Relaxed structures from a DFT study of these cases:
- a Si dangling bond (backed by three Si, a centre of the Pb family) with added H near the interface of Si2N2O on Si(001)
- a Si dangling bond (backed by three Si, a centre of the Pb family) near the interface of Si2N2O on Si(001)

They can include metastable forms and reference structures, such as a clean host or a free molecule. Learned potentials proposed many of the starting structures, and made any amorphous part.

A periodic cell (H9N50O25Si161, net moment 1 μB), relaxed in r2SCAN:
245
Lattice="11.5491 0 0 0 11.5491 0 -0.0578 0.2343 28.0609" pbc="T T T"
O 7.361 7.474 0.105
N 11.329 0.23 0.17
N 3.504 3.333 0.361
Si 9.492 3.911 0.717
Si 6.541 11.482 0.673
Si 1.384 0.333 0.894
Si 5.105 3.699 0.92
Si 5.896 7.629 0.866
Si 1.368 7.767 0.91
Si 9.703 0.097 0.985
Si 10.481 7.806 0.991
Si 2.077 4.023 1.141
Si 1.903 9.808 2.039
Si 5.821 1.809 2.102
Si 9.624 5.869 2.076
Si 5.969 9.642 2.1
Si 9.527 2.063 2.247
Si 5.592 5.708 2.184
Si 9.761 9.673 2.25
Si 1.675 2.086 2.412
Si 1.925 5.98 2.366
Si 7.649 5.815 3.446
Si 3.905 9.757 3.376
Si 3.815 1.919 3.479
Si 7.63 1.986 3.591
Si 11.473 5.772 3.594
Si 7.793 9.617 3.572
Si 0.096 9.747 3.615
Si 11.36 2.044 3.738
Si 3.833 5.925 3.686
Si 3.843 0.048 4.878
Si 3.836 3.88 4.867
Si 7.669 3.936 4.891
Si 7.693 7.705 4.919
Si 11.535 7.762 4.911
Si 3.88 7.893 4.908
Si 7.709 11.578 4.916
Si 11.514 0.077 5.006
Si 11.475 3.947 5.047
Si 5.744 3.937 6.249
Si 1.931 7.772 6.25
Si 1.934 0.082 6.275
Si 5.767 0.06 6.258
Si 1.929 3.894 6.267
Si 9.537 3.936 6.33
Si 5.778 7.802 6.302
Si 9.618 7.753 6.309
Si 9.592 11.592 6.345
Si 1.925 1.997 7.649
Si 5.761 2.01 7.609
Si 1.941 5.825 7.61
Si 5.734 5.841 7.637
Si 1.934 9.696 7.603
Si 9.576 2 7.663
Si 9.582 5.835 7.688
Si 5.784 9.723 7.666
Si 9.601 9.677 7.702
Si 3.847 2.023 8.995
Si 7.655 2.007 9.016
Si 11.524 2.02 8.986
Si 0.005 5.782 8.973
Si 3.822 5.818 9.016
Si 7.647 5.832 9.03
Si 3.839 9.715 9.005
Si 0.111 9.692 9.106
Si 7.677 9.721 9.063
H 1.405 9.777 10.103
Si -0.017 7.67 10.342
Si 3.809 7.757 10.329
Si 3.82 0.124 10.363
Si 7.647 0.121 10.412
Si 11.506 0.153 10.39
Si -0.003 3.899 10.408
Si 3.816 3.905 10.419
Si 7.66 3.902 10.417
Si 7.632 7.762 10.363
Si 9.594 7.721 11.646
Si 9.59 0.115 11.742
Si 1.9 0.184 11.735
Si 1.905 7.746 11.702
Si 5.705 7.727 11.709
Si 5.712 0.128 11.773
Si 1.898 3.9 11.824
Si 5.732 3.882 11.796
Si 9.61 3.893 11.768
Si 1.894 9.745 12.947
Si 5.688 9.677 12.988
Si 9.622 9.655 12.95
Si 5.745 5.817 13.12
Si 1.929 5.869 13.128
Si 9.572 5.855 13.07
Si 9.653 1.988 13.192
Si 1.895 2.005 13.278
Si 5.717 2.011 13.259
Si 7.662 9.543 14.207
Si 3.763 9.701 14.337
Si -0.003 9.827 14.283
Si 11.494 5.99 14.395
Si 7.728 1.941 14.537
Si 3.854 5.799 14.521
Si 7.674 5.776 14.477
Si 3.792 1.993 14.721
Si 11.517 2.044 14.7
Si 7.658 11.367 15.598
Si 3.776 7.808 15.722
Si 7.598 7.751 15.738
Si -0.021 7.998 15.67
Si 7.818 3.89 15.913
Si -0.001 4.192 15.857
Si 3.795 11.444 15.912
Si 11.437 11.495 15.945
Si 3.81 4.006 16.1
Si 9.557 8.221 16.912
Si 5.844 10.695 16.9
Si 1.854 7.869 17.085
Si 5.649 8.181 17.066
Si 5.897 3.675 17.236
Si 9.366 11.12 17.171
Si 9.737 4.419 17.329
Si 1.798 4.647 17.332
Si 1.826 11.109 17.259
O 9.289 1.011 18.003
N 1.688 6.307 18.033
N 1.906 9.449 17.983
N 9.104 9.591 18.057
N 6.088 2.198 18.27
H 10.079 3.35 18.291
O 5.318 7.271 18.436
O 1.49 3.51 18.497
Si 9.77 6.582 18.469
N 1.932 0.665 18.605
N 6.312 4.699 18.632
Si 6.158 0.5 18.729
N 8.26 7.155 19.096
Si 1.729 2.209 19.422
Si 5.503 5.982 19.428
Si 8.854 1.462 19.488
Si 6.646 3.269 19.512
Si 8.301 8.85 19.482
N 11.021 7.047 19.649
N 4.86 11.216 19.608
Si 3.318 0.347 19.712
Si 1.116 6.558 19.687
Si 1.656 9.457 19.687
N 7.503 0.48 19.877
H 7.916 6.675 19.922
O 6.817 9.387 19.933
N 3.375 2.055 19.964
N 8.246 3.02 19.973
N 4.109 5.14 20.001
O 0.077 9.658 20.03
N 2.108 7.913 20.343
O 10.128 1.17 20.446
N 2.519 10.633 20.606
Si 4.12 3.415 20.666
Si 10.847 8.404 20.725
N 1.339 5.314 20.788
O 6.272 6.477 20.836
Si 5.513 10.012 20.75
N 0.811 2.488 20.941
O 5.713 3.124 20.85
N 9.228 8.788 20.948
Si 2.999 5.474 21.247
N 4.729 8.591 21.436
Si 7.497 0.338 21.594
Si 10.849 2.067 21.595
Si 8.436 3.268 21.689
O 10.049 3.497 21.791
Si 1.341 3.902 21.788
Si 3.077 8.131 21.811
N 3.058 3.878 21.879
N 6.03 11.136 21.99
H 7.696 4.441 22.132
Si 5.91 7.454 22.112
O -0.02 8.199 22.19
Si 2.421 10.78 22.28
N 8.717 10.98 22.34
N 8.04 1.772 22.492
N 3.053 6.583 22.522
Si 8.685 9.296 22.487
O 3.612 11.733 22.717
N 7.167 8.482 22.752
O 1.073 11.422 22.845
N 2.594 9.262 22.991
Si 5.132 0.324 23.219
N 10.753 1.424 23.218
Si 9.139 0.718 23.412
N 5.171 2.035 23.385
H 6.05 2.534 23.419
N 0.807 4.26 23.439
N 5.381 6.388 23.469
H 6.78 8.827 23.632
Si 11.101 8.076 23.75
Si 0.813 1.084 23.894
O 7.946 6.064 23.865
N 10.533 6.499 23.937
N 9.735 9.126 23.92
N 2.202 2.122 23.963
Si 3.775 5.974 23.996
Si 3.876 2.606 24.303
N 3.496 4.314 24.445
Si 11.318 5.102 24.425
Si 6.527 5.966 24.614
Si 2.197 9.363 24.647
Si 1.89 3.676 24.672
Si 9.21 5.944 24.822
N 0.881 8.22 24.85
N 5.4 11.352 24.815
N 8.519 11.566 24.907
N 9.872 4.352 25.014
H 1.787 10.7 24.953
H 5.213 10.405 25.119
O 6.55 4.462 25.221
Si 9.205 10.035 25.285
N 3.21 6.786 25.413
O 0.566 0.715 25.456
O 3.459 9.299 25.741
O 6.435 7.105 25.782
N 0.668 5.536 25.877
Si 1.513 6.986 25.878
N 4.127 2.074 25.972
Si 5.414 0.967 26.072
N 6.859 1.95 26.145
O 8.076 9.19 26.111
O 8.92 6.685 26.242
N 9.791 1.739 26.325
N 1.631 3.241 26.339
O 10.413 10.491 26.287
Si 8.255 0.979 26.37
Si 9.759 3.434 26.444
Si 10.976 0.479 26.546
Si 6.872 3.619 26.596
Si 7.702 7.703 26.606
Si 3.554 7.946 26.653
Si 2.942 2.433 27.147
Si 0.795 4.421 27.259
N 8.366 3.883 27.362
N 1.992 7.674 27.395
O 5.446 11.648 27.46
O 5.779 4.236 27.574
H 10.024 8.185 27.639
N 10.785 3.983 27.695
O 4.719 8.027 27.735
O 2.409 1.012 27.79
N 8.142 0.284 28.005

A periodic cell (H9N50O25Si161, net moment 1 μB), relaxed in r2SCAN:
245
Lattice="11.5491 0 0 0 11.5491 0 -0.0578 0.2343 28.0609" pbc="T T T"
O 7.359 7.477 0.107
N 11.324 0.241 0.172
N 3.498 3.352 0.349
Si 9.488 3.922 0.717
Si 6.538 11.494 0.673
Si 1.38 0.346 0.896
Si 5.099 3.719 0.904
Si 5.894 7.638 0.867
Si 1.364 7.78 0.909
Si 9.698 0.109 0.987
Si 10.478 7.819 0.991
Si 2.074 4.039 1.135
Si 1.899 9.821 2.037
Si 5.817 1.837 2.08
Si 9.621 5.882 2.077
Si 5.962 9.654 2.095
Si 9.525 2.077 2.246
Si 5.584 5.721 2.184
Si 9.755 9.685 2.251
Si 1.673 2.105 2.407
Si 1.92 5.994 2.365
Si 7.642 5.83 3.443
Si 3.901 9.772 3.369
Si 3.819 1.948 3.462
Si 7.614 2.019 3.57
Si 11.471 5.789 3.596
Si 7.783 9.635 3.566
Si 0.093 9.764 3.612
Si 11.36 2.061 3.735
Si 3.826 5.945 3.688
Si 3.846 0.076 4.853
Si 7.679 0.065 4.881
Si 3.835 3.898 4.864
Si 7.668 3.955 4.892
Si 7.678 7.72 4.91
Si 11.533 7.781 4.912
Si 3.867 7.913 4.913
Si 11.511 0.095 5.003
Si 11.475 3.962 5.049
Si 5.742 3.947 6.248
Si 1.948 0.116 6.255
Si 5.755 0.074 6.251
Si 9.556 0.091 6.296
Si 1.93 3.912 6.267
Si 9.537 3.954 6.334
Si 1.922 7.799 6.268
Si 5.766 7.812 6.302
Si 9.605 7.763 6.29
Si 1.926 2.014 7.649
Si 5.761 2.019 7.608
Si 1.948 5.844 7.61
Si 5.734 5.849 7.638
Si 1.946 9.749 7.597
Si 9.519 9.723 7.622
Si 9.577 2.014 7.665
Si 9.577 5.858 7.689
Si 5.758 9.733 7.665
Si 11.516 10.037 8.777
Si -0.018 2.028 8.991
Si 3.848 2.031 8.994
Si 7.655 2.014 9.015
Si 0.01 5.737 8.958
Si 3.825 5.817 9.02
Si 7.646 5.831 9.033
Si 3.827 9.722 9.03
Si 7.653 9.728 9.063
H 0.02 8.723 9.707
Si 3.827 7.751 10.336
Si 3.84 0.135 10.368
Si 7.658 0.125 10.411
Si -0.018 0.167 10.383
Si -0.007 3.894 10.412
Si 3.82 3.904 10.427
Si 7.66 3.902 10.423
Si 7.644 7.761 10.36
Si 0.014 7.355 10.591
Si 9.608 0.099 11.732
Si 1.921 0.155 11.727
Si 5.723 7.718 11.719
Si 9.567 7.687 11.705
Si 5.728 0.126 11.781
Si 1.898 3.889 11.826
Si 5.735 3.878 11.803
Si 9.608 3.887 11.775
Si 1.974 7.711 11.771
Si 1.903 9.734 12.965
Si 5.699 9.671 12.992
Si 9.632 9.651 12.957
Si 5.75 5.805 13.134
Si 9.554 5.825 13.111
Si 9.656 1.973 13.188
Si 1.948 5.832 13.171
Si 1.893 1.986 13.27
Si 5.722 2.006 13.267
Si 7.67 9.531 14.214
Si 3.777 9.688 14.348
Si 0.002 9.816 14.294
Si 11.495 5.978 14.409
Si 7.734 1.928 14.542
Si 7.662 5.751 14.515
Si 3.873 5.774 14.553
Si -0.031 2.032 14.7
Si 3.792 1.978 14.721
Si 7.661 11.356 15.604
Si 7.598 7.741 15.749
Si 3.783 7.794 15.733
Si -0.018 7.986 15.68
Si 7.818 3.865 15.935
Si 0.002 4.178 15.868
Si 3.801 11.434 15.919
Si 11.439 11.488 15.951
Si 3.815 3.983 16.117
Si 9.559 8.213 16.92
Si 5.848 10.685 16.908
Si 1.859 7.861 17.091
Si 5.652 8.175 17.077
Si 5.895 3.652 17.248
Si 9.368 11.112 17.178
Si 9.74 4.405 17.343
Si 1.801 4.638 17.341
Si 1.83 11.102 17.264
O 9.288 1.003 18.009
N 1.691 6.299 18.039
N 1.909 9.442 17.986
N 9.105 9.582 18.064
N 6.086 2.184 18.286
H 10.09 3.342 18.31
O 5.321 7.263 18.444
O 1.491 3.504 18.508
Si 9.771 6.573 18.477
N 1.936 0.659 18.608
N 6.31 4.686 18.639
Si 6.161 0.488 18.739
N 8.261 7.147 19.103
Si 1.73 2.201 19.43
Si 5.504 5.972 19.435
Si 8.854 1.454 19.495
Si 6.645 3.259 19.523
Si 8.301 8.842 19.489
N 4.86 11.206 19.614
Si 3.32 0.34 19.717
Si 1.116 6.553 19.692
N 11.021 7.042 19.655
Si 1.655 9.452 19.69
N 7.506 0.469 19.885
H 7.916 6.667 19.929
O 6.816 9.381 19.937
N 3.376 2.048 19.973
N 8.245 3.012 19.98
N 4.108 5.133 20.008
O 0.076 9.654 20.029
N 2.106 7.909 20.347
O 10.129 1.163 20.451
N 2.517 10.628 20.609
Si 4.119 3.408 20.674
Si 10.847 8.402 20.729
N 1.338 5.31 20.792
O 6.273 6.47 20.842
Si 5.514 10.006 20.757
N 0.811 2.482 20.947
O 5.712 3.119 20.862
N 9.228 8.783 20.955
Si 2.998 5.469 21.253
N 4.727 8.586 21.44
Si 7.496 0.333 21.601
Si 10.849 2.062 21.599
Si 8.437 3.264 21.695
O 10.049 3.493 21.794
Si 1.339 3.898 21.793
Si 3.075 8.127 21.815
N 3.056 3.874 21.885
N 6.028 11.132 21.996
H 7.698 4.439 22.135
Si 5.908 7.45 22.115
O -0.018 8.206 22.194
Si 2.418 10.778 22.283
N 8.717 10.976 22.347
N 8.039 1.769 22.498
N 3.05 6.58 22.527
Si 8.684 9.293 22.493
O 3.61 11.733 22.716
N 7.162 8.484 22.752
O 1.07 11.42 22.848
N 2.594 9.26 22.993
Si 5.129 0.324 23.222
N 10.752 1.421 23.223
Si 9.137 0.716 23.418
N 5.168 2.035 23.388
H 6.047 2.533 23.425
N 0.803 4.258 23.442
N 5.378 6.388 23.472
H 6.767 8.841 23.624
Si 11.1 8.081 23.754
Si 0.811 1.082 23.897
O 7.945 6.073 23.864
N 10.533 6.503 23.935
N 9.732 9.127 23.927
N 2.199 2.121 23.965
Si 3.772 5.974 24
Si 3.873 2.607 24.305
N 3.491 4.315 24.448
Si 11.315 5.105 24.425
Si 6.527 5.967 24.613
Si 2.198 9.366 24.649
Si 1.886 3.674 24.672
Si 9.209 5.949 24.821
N 5.396 11.354 24.819
N 0.879 8.227 24.854
N 8.515 11.568 24.912
N 9.868 4.357 25.014
H 1.794 10.706 24.953
H 5.21 10.408 25.126
O 6.556 4.46 25.211
Si 9.201 10.037 25.291
N 3.207 6.788 25.416
O 0.563 0.713 25.46
O 3.46 9.3 25.741
O 6.433 7.102 25.786
N 0.662 5.544 25.877
Si 1.51 6.991 25.881
N 4.123 2.078 25.974
Si 5.409 0.972 26.074
N 6.853 1.955 26.148
O 8.068 9.193 26.113
O 8.92 6.69 26.241
N 9.787 1.745 26.323
N 1.621 3.245 26.338
O 10.407 10.495 26.294
Si 8.251 0.985 26.372
Si 9.754 3.439 26.445
Si 10.972 0.483 26.549
Si 6.868 3.626 26.593
Si 7.699 7.704 26.608
Si 3.552 7.948 26.655
Si 2.936 2.443 27.146
Si 0.788 4.429 27.258
N 8.361 3.888 27.363
N 1.99 7.68 27.397
O 5.443 11.652 27.46
O 5.772 4.262 27.558
H 10.02 8.194 27.639
N 10.779 3.991 27.695
O 4.719 8.031 27.734
O 2.406 1.023 27.793
N 8.139 0.293 28.007

A periodic cell (H9N50O25Si161, charge +1), relaxed in r2SCAN:
245
Lattice="11.5491 0 0 0 11.5491 0 -0.0578 0.2343 28.0609" pbc="T T T"
O 7.36 7.476 0.102
N 11.325 0.233 0.165
N 3.499 3.332 0.358
Si 9.489 3.914 0.709
Si 6.539 11.482 0.663
Si 1.38 0.334 0.886
Si 5.1 3.699 0.914
Si 5.896 7.629 0.86
Si 1.365 7.769 0.903
Si 9.699 0.099 0.976
Si 10.478 7.808 0.983
Si 2.074 4.024 1.134
Si 1.899 9.809 2.031
Si 5.816 1.806 2.092
Si 9.621 5.871 2.069
Si 5.964 9.643 2.09
Si 9.524 2.063 2.239
Si 5.586 5.708 2.179
Si 9.757 9.675 2.242
Si 1.671 2.087 2.404
Si 1.923 5.982 2.359
Si 7.644 5.812 3.436
Si 3.9 9.757 3.366
Si 3.81 1.91 3.468
Si 7.623 1.986 3.578
Si 11.472 5.774 3.587
Si 7.787 9.617 3.56
Si 0.093 9.747 3.606
Si 11.357 2.04 3.729
Si 3.827 5.927 3.682
Si 3.838 3.873 4.848
Si 3.829 0.043 4.874
Si 7.67 3.934 4.881
Si 7.682 7.702 4.9
Si 11.535 7.764 4.903
Si 3.869 7.898 4.903
Si 7.697 11.58 4.899
Si 11.511 0.074 5
Si 11.476 3.944 5.034
Si 5.757 0.064 6.244
Si 1.933 3.878 6.244
Si 5.743 3.935 6.234
Si 1.925 0.067 6.284
Si 9.539 3.928 6.319
Si 9.604 7.746 6.281
Si 1.926 7.784 6.257
Si 5.77 7.806 6.289
Si 9.577 11.596 6.321
Si 1.923 1.991 7.64
Si 5.759 2.012 7.597
Si 1.961 5.812 7.573
Si 5.73 5.842 7.619
Si 1.898 9.694 7.646
Si 9.58 1.993 7.655
Si 9.588 5.833 7.667
Si 5.758 9.729 7.653
Si 9.577 9.674 7.665
Si 0.031 5.751 8.924
Si 3.847 2.024 8.982
Si 7.655 2.015 9
Si 11.528 1.987 8.985
Si 3.823 5.813 9.001
Si 7.649 5.824 9.005
Si 3.827 9.717 9.012
Si 7.663 9.743 9.036
Si 11.52 9.682 9.008
Si 0.046 7.67 10.248
Si 3.812 7.753 10.316
Si 7.587 7.778 10.319
Si 3.834 0.13 10.355
Si 7.647 0.134 10.402
Si 0.006 3.888 10.386
Si 3.819 3.903 10.407
Si 7.657 3.907 10.407
Si -0.012 11.633 10.363
Si 9.596 7.488 11.465
Si 1.916 0.176 11.72
Si 9.607 0.206 11.71
Si 9.617 3.916 11.744
Si 5.695 7.716 11.709
Si 1.909 7.752 11.692
Si 5.72 0.141 11.768
Si 1.9 3.898 11.809
Si 5.733 3.881 11.787
H 10.092 8.892 12.041
Si 1.902 9.751 12.938
Si 5.666 9.681 12.962
Si 5.742 5.809 13.117
Si 9.579 5.84 13.108
Si 1.931 5.869 13.111
Si 9.599 9.928 13.149
Si 9.662 2.041 13.194
Si 1.896 2.005 13.263
Si 5.72 2.016 13.257
Si 7.605 9.488 14.216
Si 3.763 9.698 14.341
Si 0.054 9.871 14.344
Si 11.517 6.011 14.398
Si 7.733 1.941 14.527
Si 3.852 5.802 14.517
Si 7.661 5.763 14.485
Si 3.793 1.992 14.713
Si -0.019 2.067 14.699
Si 7.683 11.357 15.581
Si 3.778 7.806 15.723
Si -0.017 8.01 15.683
Si 7.602 7.723 15.764
Si 7.824 3.878 15.921
Si 0.007 4.21 15.861
Si 3.809 11.446 15.909
Si 11.463 11.541 15.983
Si 3.809 4.007 16.093
Si 9.564 8.226 16.92
Si 5.859 10.695 16.895
Si 1.863 7.876 17.095
Si 5.646 8.181 17.073
Si 5.895 3.675 17.236
Si 9.379 11.123 17.176
Si 9.743 4.422 17.333
Si 1.808 4.656 17.339
Si 1.85 11.12 17.274
O 9.271 1.018 17.99
N 1.694 6.316 18.034
N 1.915 9.456 17.983
N 9.108 9.595 18.053
N 6.088 2.201 18.265
H 10.098 3.346 18.282
O 5.316 7.273 18.435
O 1.5 3.511 18.491
Si 9.776 6.584 18.477
N 1.946 0.671 18.611
N 6.311 4.703 18.624
Si 6.165 0.505 18.729
N 8.262 7.16 19.087
Si 1.74 2.216 19.429
Si 5.503 5.983 19.432
Si 8.855 1.468 19.485
Si 6.65 3.273 19.509
Si 8.303 8.854 19.487
N 11.025 7.052 19.649
N 4.865 11.213 19.592
Si 3.328 0.352 19.721
Si 1.12 6.564 19.694
Si 1.661 9.463 19.691
N 7.507 0.484 19.872
H 7.907 6.679 19.909
O 6.818 9.391 19.922
N 3.386 2.06 19.968
N 8.251 3.027 19.963
N 4.11 5.142 20
O 0.079 9.662 20.021
N 2.11 7.919 20.343
O 10.137 1.175 20.429
N 2.526 10.636 20.607
Si 4.127 3.419 20.674
Si 10.851 8.412 20.727
Si 5.516 10.013 20.749
O 5.721 3.132 20.848
N 1.341 5.315 20.784
O 6.279 6.48 20.831
N 0.817 2.491 20.938
N 9.23 8.792 20.946
Si 3.001 5.477 21.249
N 4.732 8.591 21.429
Si 7.498 0.342 21.591
Si 10.853 2.069 21.587
Si 8.442 3.275 21.684
O 10.055 3.5 21.778
Si 1.343 3.904 21.792
Si 3.081 8.135 21.814
N 3.061 3.883 21.881
N 6.029 11.143 21.982
H 7.704 4.451 22.123
Si 5.912 7.455 22.112
O -0.016 8.209 22.188
Si 2.424 10.785 22.283
N 8.719 10.984 22.333
N 8.044 1.778 22.483
N 3.053 6.587 22.521
Si 8.686 9.301 22.488
O 3.614 0.197 22.705
N 7.166 8.488 22.745
O 1.073 11.425 22.841
N 2.602 9.268 22.992
Si 5.132 0.332 23.214
N 10.755 1.427 23.21
Si 9.141 0.721 23.408
N 5.171 2.044 23.38
H 6.051 2.539 23.432
N 0.806 4.263 23.436
N 5.381 6.391 23.464
H 6.778 8.835 23.624
Si 11.101 8.082 23.75
Si 0.814 1.088 23.89
O 7.944 6.069 23.86
N 10.533 6.505 23.931
N 9.735 9.131 23.917
N 2.2 2.128 23.958
Si 3.775 5.978 23.996
Si 3.875 2.611 24.3
N 3.494 4.319 24.444
Si 11.316 5.106 24.42
Si 6.526 5.968 24.611
Si 2.199 9.369 24.649
Si 1.888 3.681 24.671
Si 9.209 5.949 24.817
N 0.881 8.226 24.848
N 5.399 11.355 24.808
H 1.79 10.708 24.95
N 8.518 11.57 24.9
N 9.87 4.357 25.008
H 5.217 10.407 25.11
O 6.548 4.465 25.217
Si 9.203 10.039 25.282
N 3.209 6.792 25.41
O 0.564 0.719 25.451
O 3.458 9.305 25.744
O 6.432 7.109 25.778
N 0.67 5.538 25.87
Si 1.512 6.989 25.874
N 4.125 2.076 25.968
Si 5.411 0.969 26.067
N 6.855 1.952 26.141
O 8.072 9.194 26.107
O 8.919 6.689 26.237
N 9.788 1.743 26.32
N 1.628 3.241 26.336
O 10.409 10.494 26.284
Si 8.252 0.983 26.363
Si 9.756 3.438 26.438
Si 10.973 0.482 26.54
Si 6.869 3.621 26.592
Si 7.7 7.706 26.602
Si 3.553 7.949 26.651
Si 2.938 2.433 27.142
Si 0.792 4.424 27.254
N 8.363 3.886 27.358
N 1.99 7.675 27.392
O 5.443 11.647 27.453
O 5.776 4.238 27.572
H 10.021 8.187 27.632
N 10.782 3.987 27.69
O 4.717 8.026 27.733
O 2.406 1.012 27.785
N 8.139 0.285 27.999

A periodic cell (H9N50O25Si161, net moment 1 μB), relaxed in r2SCAN:
245
Lattice="11.5491 0 0 0 11.5491 0 -0.0578 0.2343 28.0609" pbc="T T T"
O 7.356 7.477 0.107
N 11.324 0.231 0.172
N 3.498 3.334 0.36
Si 9.49 3.911 0.72
Si 6.536 11.484 0.675
Si 1.379 0.334 0.896
Si 5.098 3.7 0.922
Si 5.891 7.632 0.867
Si 1.363 7.769 0.91
Si 9.698 0.098 0.987
Si 10.476 7.809 0.993
Si 2.072 4.024 1.141
Si 1.896 9.809 2.041
Si 5.812 1.812 2.104
Si 9.62 5.872 2.079
Si 5.961 9.645 2.101
Si 5.583 5.712 2.185
Si 9.524 2.063 2.251
Si 9.756 9.675 2.254
Si 1.668 2.088 2.413
Si 1.919 5.982 2.366
Si 7.641 5.817 3.443
Si 3.896 9.76 3.381
Si 3.806 1.92 3.483
Si 7.621 1.992 3.589
Si 11.471 5.778 3.599
Si 7.785 9.62 3.572
Si 0.091 9.75 3.619
Si 11.357 2.044 3.744
Si 3.825 5.932 3.689
Si 3.827 0.05 4.886
Si 3.832 3.884 4.865
Si 7.669 3.942 4.893
Si 7.679 7.705 4.913
Si 11.531 7.768 4.919
Si 3.865 7.898 4.916
Si 7.694 11.586 4.911
Si 11.51 0.077 5.016
Si 11.474 3.95 5.049
Si 5.741 3.938 6.246
Si 1.925 0.081 6.3
Si 5.755 0.063 6.258
Si 9.575 0.057 6.336
Si 1.928 3.901 6.268
Si 9.538 3.944 6.335
Si 9.601 7.748 6.297
Si 1.922 7.785 6.274
Si 5.766 7.802 6.302
Si 5.76 2.013 7.608
Si 1.94 5.829 7.615
Si 5.734 5.84 7.635
Si 1.923 2.009 7.652
Si 9.576 2.008 7.665
Si 9.585 5.844 7.694
Si 1.911 9.7 7.653
Si 5.759 9.724 7.665
Si 9.555 9.678 7.675
Si 3.848 2.025 8.995
Si 7.654 2.009 9.015
Si 11.528 2.037 8.988
Si 0.011 5.811 8.98
Si 3.824 5.815 9.015
Si 7.646 5.831 9.028
Si 3.832 9.714 9.03
Si 11.522 9.727 8.993
Si 7.651 9.721 9.062
Si 3.835 7.747 10.335
Si -0.019 0.128 10.351
Si 3.838 0.13 10.369
Si 7.658 0.122 10.41
Si -0.005 3.918 10.408
Si 3.819 3.904 10.42
Si 7.661 3.902 10.416
Si 0.008 7.763 10.37
Si 7.637 7.758 10.361
H 0.06 9.404 10.926
Si 9.615 0.103 11.723
Si 1.912 0.159 11.719
Si 1.947 7.735 11.715
Si 5.722 7.724 11.718
Si 9.592 7.713 11.65
Si 5.728 0.128 11.777
Si 1.897 3.891 11.819
Si 5.735 3.881 11.797
Si 9.611 3.889 11.767
Si 9.626 9.65 12.943
Si 1.909 9.733 12.951
Si 5.697 9.677 12.993
Si 5.75 5.813 13.124
Si 9.571 5.847 13.068
Si 1.932 5.853 13.13
Si 9.658 1.976 13.178
Si 1.891 1.989 13.262
Si 5.723 2.01 13.261
Si 7.671 9.545 14.208
Si 3.774 9.701 14.343
Si 0.002 9.819 14.275
Si 11.495 5.987 14.393
Si 7.737 1.937 14.532
Si 3.858 5.797 14.523
Si 7.677 5.773 14.481
Si -0.031 2.035 14.693
Si 3.79 1.985 14.712
Si 7.661 11.367 15.599
Si 3.78 7.805 15.724
Si 7.6 7.751 15.736
Si -0.019 7.995 15.668
Si 7.824 3.885 15.912
Si 0.002 4.186 15.853
Si 3.8 11.443 15.916
Si 11.44 11.487 15.939
Si 3.809 4 16.096
Si 9.56 8.219 16.911
Si 5.849 10.693 16.901
Si 1.856 7.867 17.084
Si 5.652 8.177 17.067
Si 5.898 3.667 17.233
Si 9.369 11.117 17.17
Si 9.741 4.415 17.328
Si 1.799 4.643 17.331
Si 1.828 11.106 17.258
O 9.293 1.007 18.005
N 1.689 6.304 18.032
N 1.906 9.446 17.982
N 9.105 9.588 18.057
N 6.088 2.193 18.269
H 10.084 3.347 18.292
O 5.321 7.268 18.437
O 1.49 3.507 18.496
Si 9.771 6.579 18.467
N 1.931 0.662 18.604
N 6.31 4.694 18.629
Si 6.159 0.495 18.73
N 8.261 7.151 19.096
Si 1.728 2.206 19.422
Si 5.504 5.977 19.428
Si 8.854 1.459 19.488
Si 6.645 3.264 19.511
Si 8.301 8.847 19.482
N 11.022 7.044 19.649
N 4.859 11.213 19.609
Si 3.318 0.344 19.711
Si 1.116 6.555 19.686
Si 1.656 9.455 19.686
N 7.503 0.477 19.878
H 7.918 6.671 19.923
O 6.817 9.384 19.933
N 3.374 2.052 19.964
N 8.245 3.017 19.972
N 4.109 5.137 20.001
O 0.077 9.655 20.03
N 2.107 7.911 20.342
O 10.127 1.167 20.448
N 2.518 10.63 20.606
Si 4.119 3.412 20.666
Si 10.847 8.402 20.725
O 5.712 3.12 20.849
N 1.339 5.312 20.787
O 6.272 6.473 20.837
Si 5.513 10.009 20.751
N 0.81 2.486 20.942
N 9.228 8.786 20.948
Si 2.999 5.471 21.248
N 4.728 8.589 21.436
Si 7.496 0.336 21.594
Si 10.848 2.066 21.595
Si 8.435 3.266 21.688
O 10.047 3.495 21.791
Si 1.34 3.9 21.788
Si 3.076 8.129 21.811
N 3.057 3.876 21.88
N 6.029 11.134 21.991
H 7.695 4.44 22.13
Si 5.909 7.451 22.112
O -0.021 8.197 22.19
Si 2.419 10.778 22.28
N 8.716 10.978 22.341
N 8.038 1.771 22.493
N 3.052 6.581 22.523
Si 8.684 9.294 22.487
O 3.611 11.732 22.716
N 7.166 8.48 22.751
O 1.071 11.422 22.845
N 2.592 9.26 22.989
Si 5.13 0.323 23.219
N 10.752 1.422 23.219
Si 9.136 0.716 23.413
N 5.168 2.035 23.386
H 6.047 2.533 23.421
N 0.804 4.259 23.439
N 5.379 6.387 23.47
H 6.777 8.827 23.629
Si 11.098 8.075 23.75
Si 0.811 1.082 23.894
O 7.943 6.063 23.868
N 10.53 6.498 23.938
N 9.733 9.125 23.92
N 2.199 2.121 23.963
Si 3.772 5.973 23.997
Si 3.873 2.606 24.304
N 3.493 4.314 24.446
Si 11.314 5.101 24.425
Si 6.523 5.965 24.616
Si 2.195 9.362 24.645
Si 1.887 3.675 24.672
Si 9.207 5.943 24.825
N 0.878 8.22 24.85
N 5.397 11.352 24.816
N 8.516 11.565 24.908
N 9.868 4.352 25.017
H 1.785 10.7 24.951
H 5.21 10.405 25.121
O 6.546 4.462 25.225
Si 9.203 10.034 25.285
N 3.207 6.785 25.414
O 0.563 0.714 25.457
O 3.456 9.299 25.739
O 6.432 7.105 25.784
N 0.664 5.536 25.877
Si 1.509 6.986 25.879
N 4.123 2.074 25.973
Si 5.41 0.967 26.073
N 6.855 1.95 26.147
O 8.072 9.19 26.111
O 8.916 6.685 26.244
N 9.787 1.738 26.326
N 1.626 3.241 26.339
O 10.409 10.49 26.288
Si 8.251 0.979 26.371
Si 9.755 3.433 26.446
Si 10.973 0.478 26.547
Si 6.869 3.618 26.599
Si 7.698 7.703 26.608
Si 3.55 7.947 26.653
Si 2.937 2.434 27.147
Si 0.791 4.422 27.26
N 8.363 3.882 27.366
N 1.988 7.675 27.395
O 5.442 11.649 27.461
O 5.775 4.236 27.578
H 10.016 8.189 27.642
N 10.782 3.983 27.697
O 4.715 8.029 27.734
O 2.404 1.013 27.792
N 8.137 0.285 28.007
